Relaxed structures: P-6m2 MoP(10-11) on I41/amd HfSiO4(100)

6 cells of MoP(10-11) on 2 of HfSiO4(100), with [4-51-3] along [01-1]; the film is strained by −1.2% and −3.6% in the plane and +1.5% along its normal. The learned potential PET-MAD placed the film on the substrate, for up to three pairs of terminations. DFT then relaxed up to 6 Å on each side of the interface, with the rest of the substrate held and the rest of the film rigid, and the same atoms of each slab alone.

The interface (24 Hf, 36 Mo, 96 O, 36 P and 24 Si atoms), relaxed in r2SCAN+rVV10:
216
Lattice="5.9625 6.557 0 -5.9625 6.557 0 0 0 44.8" pbc="T T F"
O -1.241 3.277 6.567
O -0.252 6.557 6.567
O 5.711 6.558 6.567
O -1.241 9.834 6.567
O 1.11 2.094 7.619
Si -0.037 3.277 7.624
O 1.108 4.462 7.618
O -2.601 5.371 7.619
O 3.361 5.371 7.619
Si -1.455 6.555 7.624
Si 4.507 6.555 7.624
O -2.6 7.739 7.621
O 3.362 7.739 7.621
O 1.11 8.651 7.619
Si -0.037 9.834 7.624
O 1.108 11.019 7.618
Hf -2.912 3.277 7.801
Hf -4.543 6.556 7.801
Hf 1.419 6.556 7.801
Hf -2.912 9.835 7.801
O -1.015 3.279 8.973
O -0.475 6.555 8.973
O 5.488 6.555 8.973
O -1.015 9.836 8.973
O 2.587 3.279 9.82
O -4.08 6.555 9.821
O 1.883 6.555 9.821
O 2.587 9.836 9.82
O 0.427 2.063 11.036
Hf -1.469 3.279 11.024
Si 1.5 3.277 11.033
O 0.428 4.492 11.037
O -1.919 5.342 11.036
O 4.044 5.342 11.036
Si -2.991 6.556 11.032
Hf -0.022 6.557 11.024
Si 2.972 6.556 11.032
Hf 5.941 6.557 11.024
O -1.919 7.771 11.036
O 4.043 7.771 11.036
O 0.427 8.62 11.036
Hf -1.469 9.836 11.024
Si 1.5 9.834 11.033
O 0.428 11.049 11.037
O 2.567 3.279 12.248
O -4.058 6.557 12.248
O 1.904 6.557 12.248
O 2.567 9.835 12.248
O -1.077 3.278 13.1
O -0.414 6.557 13.1
O 5.549 6.557 13.1
O -1.077 9.835 13.1
O 1.077 2.065 14.313
Hf -2.981 3.278 14.313
Si 0 3.279 14.313
Hf 2.981 3.278 14.313
O 1.077 4.492 14.313
O -2.567 5.344 14.313
O 3.395 5.344 14.313
Hf -4.472 6.557 14.313
Si -1.491 6.557 14.313
Hf 1.491 6.557 14.313
Si 4.472 6.557 14.313
O -2.567 7.77 14.313
O 3.395 7.77 14.313
O 1.077 8.622 14.313
Si 0 9.835 14.313
O 1.077 11.049 14.313
O -1.077 3.278 15.526
O -0.414 6.557 15.526
O 5.549 6.557 15.526
O -1.077 9.835 15.526
O 2.567 3.279 16.378
O -4.058 6.557 16.378
O 1.904 6.557 16.378
O 2.567 9.835 16.378
Hf 0 0 17.591
O 0.414 2.065 17.591
Hf -1.491 3.279 17.591
Si 1.491 3.279 17.591
O 0.414 4.492 17.591
O -1.904 5.344 17.591
O 4.058 5.344 17.591
Si -2.981 6.557 17.591
Hf 0 6.557 17.591
Si 2.981 6.557 17.591
O -1.904 7.77 17.591
O 4.058 7.77 17.591
O 0.414 8.622 17.591
Hf -1.491 9.835 17.591
Si 1.491 9.835 17.591
O 0.414 11.049 17.591
O 2.567 3.279 18.805
O -4.058 6.557 18.805
O 1.904 6.557 18.805
O 2.567 9.835 18.805
O -1.077 3.278 19.656
O -0.414 6.557 19.656
O 5.549 6.557 19.656
O -1.077 9.835 19.656
O 1.071 2.066 20.882
Si -0.001 3.283 20.869
Hf 2.982 3.283 20.879
O 1.076 4.492 20.852
O -2.56 5.341 20.857
O 3.405 5.348 20.869
Hf -4.473 6.554 20.87
Si -1.484 6.551 20.871
Hf 1.501 6.555 20.858
Si 4.483 6.561 20.882
O -2.552 7.771 20.89
O 3.408 7.776 20.872
O 1.066 8.618 20.869
Si -0.007 9.834 20.877
Hf 2.972 9.838 20.864
O 1.071 11.046 20.862
O -1.085 3.314 22.085
O -0.383 6.509 22.072
O 5.556 6.567 22.099
O -1.07 9.841 22.102
O 2.537 3.338 22.931
O -4.035 6.499 22.914
O 1.914 6.568 22.923
O 2.552 9.83 22.925
O -1.798 7.756 23.986
O 0.347 2.088 24.077
Hf -1.508 3.283 24.126
O 4.069 5.327 24.115
Si 2.991 6.533 24.147
Si -2.933 6.605 24.101
Hf 0.042 6.552 24.116
Si 1.495 3.234 24.174
O -1.869 5.368 24.167
Hf -5.927 6.581 24.189
O 4.052 7.76 24.179
O 0.439 8.638 24.214
Hf -1.498 9.823 24.184
Si 1.497 9.868 24.167
O 0.423 11.077 24.192
O 0.406 4.462 24.27
O 2.622 2.977 25.308
O 1.869 6.454 25.307
O -3.998 6.876 25.276
O 2.636 9.939 25.306
P 4.417 4.869 27.116
Mo -3.721 8.113 27.136
P -1.489 7.092 27.253
P -1.442 2.723 27.377
Mo -0.63 4.918 27.433
Mo 2.305 5.993 27.36
Mo 5.196 7.031 27.44
Mo -0.656 9.269 27.424
Mo 2.323 10.332 27.379
P -4.659 5.9 27.513
P 1.44 3.794 27.607
P 1.419 8.193 27.635
Mo 0.188 2.644 29.384
Mo 3.17 3.749 29.356
Mo -2.821 5.933 29.35
Mo 0.168 7.03 29.409
Mo 3.165 8.129 29.422
Mo 0.188 11.387 29.42
P -3.659 8.108 29.637
P -0.701 4.839 29.743
P -0.697 9.212 29.747
P 2.291 5.942 29.77
P 5.269 7.003 29.761
P 2.298 10.317 29.785
Mo -1.94 3.741 31.511
Mo 1.014 4.832 31.523
Mo 4.009 5.918 31.521
Mo -4.928 7.021 31.498
Mo -1.961 8.111 31.497
Mo 1.014 9.202 31.528
P 0.168 2.632 31.847
P 3.133 3.727 31.831
P -2.82 5.919 31.833
P 0.151 7.016 31.855
P 3.138 8.107 31.855
P 0.165 11.389 31.863
Mo -1.119 1.566 33.627
Mo 1.862 2.659 33.627
Mo -4.1 4.844 33.627
Mo -1.119 5.937 33.627
Mo 1.862 7.03 33.627
Mo -1.119 10.308 33.627
P -1.98 3.746 33.991
P 1.001 4.839 33.991
P 3.982 5.932 33.991
P -4.962 7.025 33.991
P -1.98 8.118 33.991
P 1.001 9.21 33.991
Mo -0.273 3.747 35.738
Mo 2.708 4.84 35.738
Mo -3.255 7.025 35.738
Mo -0.273 8.118 35.738
Mo 2.708 9.211 35.738
Mo -0.273 12.489 35.738
P -1.129 1.548 36.113
P 1.853 2.641 36.113
P -4.11 4.827 36.113
P -1.129 5.92 36.113
P 1.852 7.012 36.113
P -1.129 10.291 36.113
Mo 0.6 1.497 37.76
Mo -2.381 4.776 37.76
Mo 0.6 5.868 37.76
Mo 3.581 6.961 37.76
Mo -2.381 9.147 37.76
Mo 0.6 10.24 37.76
P -0.283 3.683 38.3
P 2.698 4.776 38.3
P -3.264 6.962 38.3
P -0.283 8.055 38.3
P 2.698 9.147 38.3
P -0.283 12.426 38.3

The strained slab of P-6m2 MoP(10-11) alone (36 Mo and 36 P atoms), relaxed in r2SCAN+rVV10:
72
Lattice="5.9625 6.557 0 -5.9625 6.557 0 0 0 24" pbc="T T F"
P -1.489 2.686 6.51
P 1.492 3.779 6.509
P -4.471 5.964 6.506
P -1.491 7.057 6.51
P 1.493 8.15 6.512
P -1.488 11.428 6.507
Mo -0.607 4.869 6.583
Mo 2.375 5.962 6.582
Mo 5.355 7.054 6.583
Mo -3.59 8.147 6.583
Mo -0.608 9.239 6.583
Mo 2.374 10.333 6.583
Mo 0.258 2.629 8.562
Mo 3.24 3.721 8.562
Mo -2.723 5.907 8.562
Mo 0.259 7 8.562
Mo 3.24 8.093 8.562
Mo 0.259 11.371 8.562
P -0.617 4.819 8.896
P 2.364 5.912 8.896
P 5.345 7.005 8.896
P -3.599 8.098 8.896
P -0.617 9.191 8.896
P 2.364 10.284 8.896
Mo -1.877 3.707 10.674
Mo 1.105 4.8 10.674
Mo 4.086 5.893 10.674
Mo -4.858 6.986 10.674
Mo -1.877 8.079 10.674
Mo 1.104 9.172 10.674
P 0.238 2.609 11.003
P 3.219 3.702 11.003
P -2.743 5.888 11.003
P 0.238 6.981 11.003
P 3.219 8.073 11.003
P 0.238 11.352 11.003
Mo -1.037 1.526 12.787
Mo 1.944 2.618 12.787
Mo -4.018 4.804 12.787
Mo -1.037 5.897 12.787
Mo 1.944 6.99 12.787
Mo -1.037 10.268 12.787
P -1.898 3.706 13.151
P 1.083 4.799 13.151
P 4.064 5.892 13.151
P -4.88 6.985 13.151
P -1.898 8.078 13.151
P 1.083 9.17 13.151
Mo -0.191 3.707 14.898
Mo 2.79 4.8 14.898
Mo -3.172 6.985 14.898
Mo -0.191 8.078 14.898
Mo 2.79 9.171 14.898
Mo -0.191 12.449 14.898
P -1.047 1.508 15.273
P 1.935 2.601 15.273
P -4.028 4.787 15.273
P -1.047 5.88 15.273
P 1.935 6.972 15.273
P -1.047 10.251 15.273
Mo 0.682 1.457 16.92
Mo -2.299 4.735 16.92
Mo 0.682 5.828 16.92
Mo 3.663 6.921 16.92
Mo -2.299 9.107 16.92
Mo 0.682 10.2 16.92
P -0.201 3.643 17.46
P 2.78 4.736 17.46
P -3.182 6.922 17.46
P -0.201 8.014 17.46
P 2.78 9.107 17.46
P -0.201 12.386 17.46
